Relaxed structures: amorphous Si66Al24Ca10 oxynitride with 35% N

A learned potential made each cell by melting and quenching, and DFT then relaxed it at 0 K.

A cell of the glass, with its volume free (Al10Ca4N22O40Si27), relaxed in r2SCAN+rVV10:
103
Lattice="10.8309 0 0 0 10.8309 0 0 0 10.8309" pbc="T T T"
Al 6.5 2.709 0.029
N 10.353 2.187 0.456
Al 2.725 5.07 0.493
Si 9.125 0.9 0.607
Si 1.268 2.286 0.592
Si 9.111 3.31 0.647
Si 6.02 6.391 0.629
N 4.956 2.889 0.904
N 9.295 7.256 1.103
N 7.946 2.138 1.236
N 1.609 0.758 1.334
Si 2.401 9.995 1.325
O 7.146 5.46 1.42
N 1.841 3.66 1.478
O 9.578 4.582 1.488
O 2.673 6.414 1.594
N 9.627 10.494 1.572
O 5.599 7.541 1.722
Si 8.676 5.896 1.831
N 1.149 9.174 2.044
Al 9.168 8.802 2.067
O 3.746 9.919 2.241
Si 0.358 10.654 2.287
Si 4.822 3.452 2.456
Ca 0.685 7.021 2.589
O 7.526 8.902 2.824
N 4.754 5.133 2.902
Al 7.594 2.232 3.086
Si 3.409 6.152 3.078
Si 2.143 3.59 3.179
Si 6.114 7.98 3.176
O 3.588 2.791 3.392
O 6.185 3.199 3.431
O 8.923 6.15 3.376
O 9.985 8.517 3.613
O 7.211 0.688 3.664
O 2.19 5.159 3.721
O 0.032 0.409 3.767
Si 3.812 9.262 3.793
O 9.062 2.862 3.922
N 3.453 7.594 3.925
N 5.539 9.3 4.076
Si 7.088 10.021 4.076
O 1.224 2.75 4.2
O 6.604 6.791 4.22
Al 10.553 1.948 4.378
Al 5.901 4.798 4.385
Si 8.103 6.261 4.774
O 3.036 10.072 4.94
O 10.422 4.928 5.127
N 7.628 4.702 5.164
Si 9.661 8.672 5.179
N 8.169 9.611 5.341
Si 9.114 3.916 5.382
Ca 2.921 1.317 5.668
O 4.825 4.769 5.752
N 9.165 7.132 5.806
O 0.186 9.115 5.95
O 9.971 2.547 6.027
Ca 2.432 7.924 6.145
Si 10.26 5.942 6.457
O 5.905 2.676 6.824
O 0.816 0.964 6.853
Si 7.756 9.772 6.98
O 9.231 4.758 7.131
Si 5.233 4.137 7.17
Si 0.175 2.371 7.359
O 1.499 3.326 7.437
N 0.724 6.426 7.354
Al 0.535 10.135 7.353
N 6.807 0.189 7.572
O 9.273 10.165 7.603
O 4.049 1.044 7.712
O 7.106 8.42 7.656
Si 5.61 1.402 7.772
O 2.107 9.275 7.885
O 6.262 5.004 8.102
N 3.935 4.184 8.329
O 10.059 2.729 8.589
O 4.769 7.416 8.593
Si 2.359 3.785 8.775
Al 9.174 4.239 8.789
Al 4.9 5.692 9.025
Si 0.744 6.274 9.03
Si 6.183 8.119 8.994
Si 9.58 9.98 9.25
Si 6.917 0.132 9.333
N 0.363 10.301 9.285
O 9.181 8.475 9.417
N 6.05 1.579 9.49
O 9.922 5.778 9.488
Si 1.622 9.18 9.452
N 1.798 5.107 9.703
O 1.14 7.659 9.827
O 6.075 9.607 9.755
O 2.081 2.48 9.907
N 8.474 0.223 10.008
N 6.898 6.999 10.114
Ca 3.862 1.072 10.161
O 8.141 3.773 10.177
Al 8.776 7.064 10.199
O 2.775 9.692 10.547
O 4.677 5.642 10.815

A cell of the glass, with its volume free (Al9Ca4N21O40Si27), relaxed in r2SCAN+rVV10:
101
Lattice="11.0639 0 0 0 11.0639 0 0 0 11.0639" pbc="T T T"
Ca 3.655 5.986 0.094
O 4.853 10.546 0.075
N 5.789 2.459 0.522
Si 2.085 8.612 0.697
O 8.245 4.197 0.84
O 6.901 8.773 0.835
O 8.915 6.815 0.909
N 1.629 4.683 1.112
Si 9.515 5.231 1.087
Al 1.812 0.354 1.261
N 8.72 1.004 1.311
N 5.833 5.192 1.37
Si 2.717 3.406 1.49
O 0.17 0.387 1.822
O 2.259 1.939 1.798
Al 8.151 2.629 1.822
Si 5.567 3.488 1.893
N 1.509 7.371 1.922
Al 7.93 7.973 1.939
N 2.285 9.766 1.98
Si 0.947 5.768 2.238
Si 9.961 1.031 2.473
N 10.367 5.266 2.519
N 3.992 3.709 2.655
N 6.77 2.926 2.934
Si 5.797 6.022 2.876
O 8.957 8.952 2.862
N 9.655 2.618 3.047
O 4.388 6.79 3.122
O 6.98 7.092 3.123
Si 1.647 8.711 3.129
Si 9.975 4.117 3.739
O 1.464 5.57 3.787
O 9.691 0.169 3.941
Al 2.955 6.491 4.028
O 0.269 9.103 3.961
Si 9.795 9.598 4.008
Si 7.106 3.814 4.322
Si 4.327 4.011 4.326
N 5.815 4.96 4.307
O 8.519 4.602 4.354
O 2.419 8.075 4.444
O 10.93 3.969 5.02
O 4.573 2.631 5.129
O 3.295 5.034 5.085
Ca 5.844 7.629 5.474
O 9.361 9.089 5.532
Ca 9.49 1.85 5.622
O 7.16 2.741 5.603
Al 1.421 4.654 5.586
O 6.812 9.697 6.237
Si 5.667 2.419 6.33
Ca 0.566 8.357 6.333
O 4.402 9.106 6.47
O 1.859 10.022 6.585
O 1.842 3.37 6.651
O 1.281 6.04 6.735
Si 8.332 9.569 6.754
O 5.612 0.964 6.94
Al 5.442 10.332 7.24
O 8.898 11.027 7.189
O 10.943 1.728 7.345
O 5.502 3.702 7.276
Si 3.036 9.34 7.356
N 6.097 6.492 7.513
O 8.227 8.298 7.784
Si 1.256 2.513 7.853
O 3.677 5.461 7.866
O 2.49 7.888 7.903
Si 5.267 5.122 8.041
Si 2.296 6.271 8.02
O 2.324 1.333 8.152
Al 10.224 0.444 8.296
Si 6.986 7.437 8.563
O 10.967 9.954 8.584
N 3.87 10.211 8.668
O 0.973 3.314 9.224
Si 3.164 0.656 9.323
O 10.245 7.618 9.404
N 6.143 8.82 9.36
O 1.814 5.927 9.528
N 4.597 1.602 9.585
N 5.501 4.586 9.698
O 9.713 1.193 9.771
N 7.734 6.417 9.755
Si 10.547 9.145 9.914
Si 4.509 9.291 10.088
Si 9.341 6.581 10.201
Si 4.801 3.13 10.276
Al 0.907 4.637 10.32
N 7.133 0.202 10.354
Si 7.291 9.536 10.535
O 2.268 0.356 10.62
N 9.054 9.724 10.553
N 10.297 5.269 10.672
Si 8.787 0.404 10.81
Si 5.654 0.875 10.769
N 3.451 8.231 10.826
Al 6.847 5.16 10.85
O 0.721 9.014 10.936
O 3.447 3.597 11.052

A cell of the glass, with its volume free (Al10Ca4N22O40Si27), relaxed in r2SCAN+rVV10:
103
Lattice="10.7852 0 0 0 10.7852 0 0 0 10.7852" pbc="T T T"
O 5.887 2.943 0.087
O 10.404 3.523 0.195
O 5.182 7.851 0.239
O 3.092 9.162 0.286
O 8.082 4.357 0.387
O 2.37 2.745 0.629
Al 6.582 6.854 0.582
Si 3.028 10.759 0.648
O 10.086 1.16 0.867
Si 0.15 10.514 0.88
N 4.541 0.413 1.363
Si 8.355 9.13 1.42
Al 5.328 2.152 1.558
Si 0.711 5.996 1.584
N 8.012 7.457 1.598
N 1.64 0.059 1.684
O 5.675 5.789 1.842
Ca 3.525 7.239 1.923
N 9.989 9.512 1.928
O 1.989 5.006 2.014
Si 2.387 3.353 2.111
O 7.079 2.077 2.213
N 7.179 10.113 2.204
Ca 9.091 3.331 2.269
O 10.084 5.514 2.325
O 1.068 7.453 2.296
O 4.012 3.118 2.376
Si 5.428 10.214 2.441
Si 8.842 6.576 2.759
Si 7.261 0.755 3.139
Si 0.051 8.562 3.06
O 4.86 8.873 3.108
N 1.398 2.655 3.312
Si 6.223 5.306 3.33
O 7.881 5.412 3.366
Al 1.528 0.69 3.475
O 5.711 0.551 3.71
N 9.633 7.624 3.849
O 5.84 3.953 3.974
O 3.185 7.248 4.083
N 1.062 9.387 4.189
O 8.347 0.904 4.282
O 5.887 6.582 4.411
O 2.783 0.684 4.696
Ca 4.522 2.338 4.737
N 9.524 3.376 4.697
Al 4.626 8.076 4.672
Si 0.538 3.001 4.761
Si 2.123 8.207 4.868
N 0.078 1.279 5.125
Si 9.217 1.802 5.322
Si 9.246 7.93 5.5
O 7.61 8.092 5.549
O 3.343 9.132 5.574
Al 9.848 4.86 5.705
N 0.833 4.376 5.799
O 1.365 7.132 5.759
Al 0.378 10.356 5.825
Si 6.581 6.936 5.915
O 9.82 9.314 6.037
Si 3.085 10.748 6.186
N 9.585 6.504 6.362
O 5.201 7.666 6.379
Si 1.627 5.705 6.603
N 4.441 0.694 6.689
O 5.194 3.287 6.728
O 8.564 1.781 6.801
N 3.264 5.428 6.793
O 7.046 5.861 6.984
N 1.655 10.537 7.116
Al 4.153 6.868 7.639
Si 4.955 1.865 7.701
Si 4.181 4.25 7.665
Si 10.047 6.606 8.019
N 0.957 6.316 8.105
Si 8.016 1.201 8.25
O 6.405 1.36 8.327
O 8.707 10.517 8.343
N 3.817 2.828 8.644
N 4.977 5.495 8.585
Si 6.659 5.505 8.566
O 9.531 8.022 8.63
O 3.865 8.301 8.573
O 9.35 5.308 8.71
O 7.053 3.96 8.764
Al 1.319 0.07 8.878
O 0.582 1.809 9.229
Si 9.394 9.444 9.384
O 2.006 4.351 9.491
N 8.529 2.078 9.654
Al 2.254 2.587 9.659
Si 1.557 5.9 9.684
O 7.143 6.457 9.761
O 2.681 0.636 9.935
N 0.124 9.987 10.006
Si 3.788 7.998 10.142
Si 7.342 3.254 10.185
Si 10.12 2.103 10.298
Al 9.614 4.998 10.399
N 2.901 6.604 10.463
Ca 4.12 4.56 10.634
O 8.315 9.398 10.604
N 0.239 6.118 10.779

A cell of the glass, with its volume free (Al10Ca4N22O40Si27), relaxed in r2SCAN+rVV10:
103
Lattice="10.8975 0 0 0 10.8975 0 0 0 10.8975" pbc="T T T"
Si 5.048 0.861 0.279
Al 9.312 8.35 0.333
O 6.521 0.1 0.479
N 7.983 7.1 0.502
N 1.128 3.813 0.582
N 3.245 6.115 0.842
Ca 9.826 0.579 0.969
O 6.285 3.546 1.103
N 1.317 0.242 1.215
Si 2.373 4.676 1.364
Al 8.112 3.224 1.453
O 1.901 8.405 1.561
O 10.319 9.206 1.564
O 4.819 1.46 1.834
O 8.778 4.867 1.912
Si 0.976 9.658 1.926
O 3.602 3.74 2.041
Si 7.82 6.285 1.981
O 10.013 2.777 2.104
Si 5.104 3.086 2.149
O 6.218 5.96 2.066
Si 2.344 6.965 2.133
Al 10.828 4.387 2.237
N 1.183 5.75 2.162
N 7.92 1.607 2.405
Ca 6.453 10.754 2.912
Al 5.168 6.76 3.231
O 8.391 7.101 3.27
Si 9.175 2.072 3.424
O 5.932 8.389 3.363
Ca 1.484 1.633 3.504
O 5.942 3.269 3.489
N 3.353 7.077 3.451
O 1.326 10.049 3.498
O 0.67 3.786 3.781
O 10.159 0.829 3.864
Al 7.399 8.12 4.269
O 7.955 9.78 4.65
O 9.091 3.102 4.699
N 5.473 5.583 4.729
Si 5.773 3.946 4.965
Si 2.721 6.881 5.02
Si 1.383 9.556 5.028
Al 9.411 10.798 5.204
Si 1.233 4.111 5.284
N 1.32 7.858 5.284
O 4.593 2.917 5.42
O 2.312 5.346 5.354
N 1.952 2.664 5.732
O 2.712 10.287 5.655
N 10.811 9.837 5.875
N 8.134 1.038 5.957
O 6.987 3.627 6.03
Si 5.435 6.646 6.03
O 3.961 7.386 5.999
N 6.839 7.601 5.971
Si 8.324 2.679 6.118
O 5.322 10.48 6.123
Al 7.044 10.549 6.227
O 10.885 4.633 6.25
Si 3.418 2.73 6.495
Si 0.111 8.256 6.512
Si 3.861 10.499 6.794
N 9.565 7.546 7.071
Si 7.902 8.046 7.148
O 3.649 1.187 7.334
O 5.473 5.89 7.45
O 7.896 9.612 7.425
N 9.183 3.013 7.671
Si 10.521 4.142 7.746
N 3.952 3.574 7.905
O 1.062 8.163 7.853
N 3.613 9.48 8.177
Si 4.619 4.986 8.438
N 0.908 3.833 8.723
O 9.833 5.392 8.658
Si 9.448 6.932 8.659
O 7.759 7.209 8.676
Si 2.071 8.969 8.791
Al 3.747 2.105 8.966
O 6.116 10.048 9.11
O 8.026 0.996 9.203
Si 8.972 2.312 9.222
O 3.419 5.794 9.169
Si 4.679 9.423 9.576
O 1.371 10.178 9.585
O 5.861 5.03 9.675
Ca 0.99 5.837 9.94
O 10.237 7.586 9.904
N 2.293 1.76 9.98
N 5.227 2.038 9.996
Si 0.992 2.841 10.044
O 2.413 7.885 9.958
Si 7.358 10.633 9.971
O 10.365 1.994 10.063
N 5.082 7.829 10.136
Al 6.661 6.836 10.161
Al 6.321 3.427 10.261
Si 3.676 6.917 10.338
O 8.121 3.221 10.382
O 8.607 9.809 10.532
Si 2.199 0.231 10.676
N 3.912 10.542 10.724

A cell of the glass, with its volume free (Al10Ca4N20O39Si25), relaxed in r2SCAN+rVV10:
98
Lattice="10.5826 0 0 0 10.5826 0 0 0 10.5826" pbc="T T T"
O 10.089 7.219 0.155
Si 2.845 0.586 0.821
O 1.261 0.997 0.785
Al 5.972 6.401 0.861
Si 8.857 6.46 0.986
O 6.127 8.318 0.994
O 1.766 6.987 1.115
Al 1.086 8.597 1.114
O 5.639 3.118 1.151
N 3.095 4.572 1.206
N 2.875 9.472 1.201
Si 10.087 3.576 1.275
O 9.201 4.891 1.322
O 9.115 2.182 1.502
O 3.426 1.729 1.799
Si 4.059 3.233 1.756
Si 2.72 6.082 2.015
O 4.052 7.111 2.158
O 0.054 9.481 2.186
Si 6.401 9.232 2.333
N 7.706 10.365 2.314
N 6.461 5.416 2.378
O 0.576 3.518 2.529
N 8.69 7.226 2.47
Si 3.692 8.715 2.535
Si 6.212 3.787 2.664
O 4.916 9.802 2.749
Si 8.255 1.386 2.794
Ca 0.765 1.193 2.942
Al 9.139 8.931 2.87
N 4.6 3.601 3.307
N 7.266 2.682 3.408
N 1.912 5.79 3.525
Al 7.262 6.607 3.46
O 6.55 8.214 3.651
Si 1.197 4.291 3.849
N 2.701 8.517 3.889
N 9.32 1.286 4.118
O 2.245 3.189 4.46
O 9.13 8.987 4.649
Si 3.877 3.095 4.712
O 0.943 0.043 4.788
O 10.539 4.353 4.848
Si 2.321 6.887 4.831
O 3.968 6.636 4.93
O 4.122 1.51 4.998
Al 8.137 2.373 5.042
Si 1.947 9.425 5.077
O 6.474 5.996 5.336
Al 9.806 10.52 5.259
O 1.086 8.063 5.524
Ca 6.825 9.368 5.54
Si 4.863 5.706 5.849
O 4.5 4.118 5.853
O 7.486 1.058 6.046
N 9.104 6.302 6.063
Si 9.764 4.729 6.196
O 1.924 5.929 6.219
O 2.893 9.992 6.257
Si 3.949 0.648 6.39
N 8.561 3.541 6.372
Al 10.021 7.99 6.395
Si 7.518 6.368 6.651
N 9.699 9.825 6.942
N 5.314 10.569 7.007
O 7.191 7.849 7.142
O 3.42 1.868 7.333
O 4.76 6.343 7.322
Si 6.553 0.983 7.374
O 0.224 4.49 7.565
Si 1.276 5.872 7.734
Si 7.664 3.722 7.803
O 7.086 5.234 7.758
O 6.524 2.52 8.025
N 0.251 7.201 7.994
Si 9.042 10.356 8.374
O 7.371 0.092 8.536
O 1.329 1.912 8.743
Si 4.047 6.602 8.745
Si 2.963 1.914 8.857
N 2.555 5.674 8.872
Al 10.322 2.898 8.95
O 4.013 8.209 8.975
O 8.62 3.546 9.087
N 9.619 1.088 9.244
Ca 6.738 8.377 9.283
O 9.01 8.945 9.281
Si 10.42 8.053 9.361
O 3.568 3.206 9.631
Al 0.657 0.512 9.794
N 3.345 0.516 9.772
N 1.042 9.213 9.836
Al 2.938 9.27 9.788
Si 3.415 4.771 10.101
N 4.785 5.837 10.075
Ca 7.556 1.893 10.289
O 0.293 3.505 10.487
O 7.567 6.498 10.555

A cell of the glass, with its volume free (Al9Ca4N21O38Si26), relaxed in r2SCAN+rVV10:
98
Lattice="10.6258 0 0 0 10.6258 0 0 0 10.6258" pbc="T T T"
Si 4.034 7.944 0.334
N 3.958 6.283 0.389
Ca 9.949 7.591 0.536
O 4.994 3.796 0.576
Ca 2.143 4.882 0.653
Al 5.831 2.228 0.778
Si 5.29 5.363 0.822
N 4.16 1.215 0.937
O 9.16 2.592 0.875
O 9.414 5.18 0.877
O 5.5 8.461 0.884
O 2.828 8.717 1.08
O 1.172 6.72 1.483
O 8.24 8.79 1.551
Si 6.64 8.952 1.893
Si 1.672 8.143 2.035
Al 9.144 3.838 2.058
O 0.312 9.065 2.054
O 2.045 2.272 2.238
O 6.34 10.516 2.159
Si 3.302 1.188 2.419
O 5.792 5.638 2.37
N 6.591 2.42 2.466
Al 9.398 9.411 2.847
O 2.865 10.427 3.025
Si 7.144 0.937 3.078
N 8.762 0.508 3.222
O 1.963 4.7 3.201
N 10.359 3.014 3.307
O 8.128 4.631 3.267
Si 1.407 3.208 3.401
O 6.51 8.349 3.38
O 4.087 2.076 3.575
O 2.209 7.936 3.595
Si 6.629 5.18 3.664
Si 10.057 1.37 3.826
Si 5.591 2.574 3.845
O 0.58 0.302 4.107
Al 2.004 6.198 4.188
N 9.139 8.289 4.306
Al 1.985 9.749 4.442
O 5.719 4.051 4.467
Si 7.486 7.936 4.61
N 6.396 1.261 4.751
O 0.366 6.376 4.798
N 7.005 6.294 4.878
O 1.652 2.588 5.058
Ca 9.164 5.112 5.281
O 3.142 5.756 5.406
Si 10.376 7.794 5.381
O 9.639 1.892 5.472
O 0.923 8.842 5.734
N 3.155 10.451 5.73
Al 7.812 1.835 5.941
Al 4.952 0.378 6.043
N 6.904 8.55 6.072
Si 2.626 1.357 6.161
Si 0.366 2.502 6.219
O 7.952 3.543 6.392
Al 6.153 6.817 6.44
N 4.101 2.07 6.506
O 9.663 7.199 6.772
O 0.203 3.985 6.889
Si 3.423 5.927 6.973
N 4.435 7.292 7.135
N 1.184 1.393 7.167
Si 7.26 9.708 7.243
N 7.593 0.732 7.27
O 4.113 4.584 7.663
N 6.797 5.648 7.73
Si 4.459 3.037 7.803
Si 7.357 4.075 7.821
O 1.974 5.863 7.75
N 5.508 10.065 7.751
O 6.111 2.977 7.972
Ca 1.763 9.367 8.008
O 8.428 9.076 8.195
Si 1.122 4.56 8.25
Si 9.443 7.821 8.291
Si 4.902 8.489 8.26
Al 6.34 1.119 8.594
Si 1.01 1.762 8.929
O 6.221 7.904 9.026
O 0.154 8.28 9.026
O 4.398 1.912 9.09
N 1.813 3.277 9.075
O 10.008 1.664 9.224
N 8.419 3.832 9.157
Si 6.978 6.496 9.193
O 0.176 5.268 9.362
N 8.671 6.682 9.35
O 3.77 8.639 9.427
N 1.944 0.547 9.649
Si 9.26 5.128 9.88
Si 8.64 2.262 10.022
Si 3.339 1.21 10.146
N 7.091 1.544 10.168
O 6.611 5.748 10.56
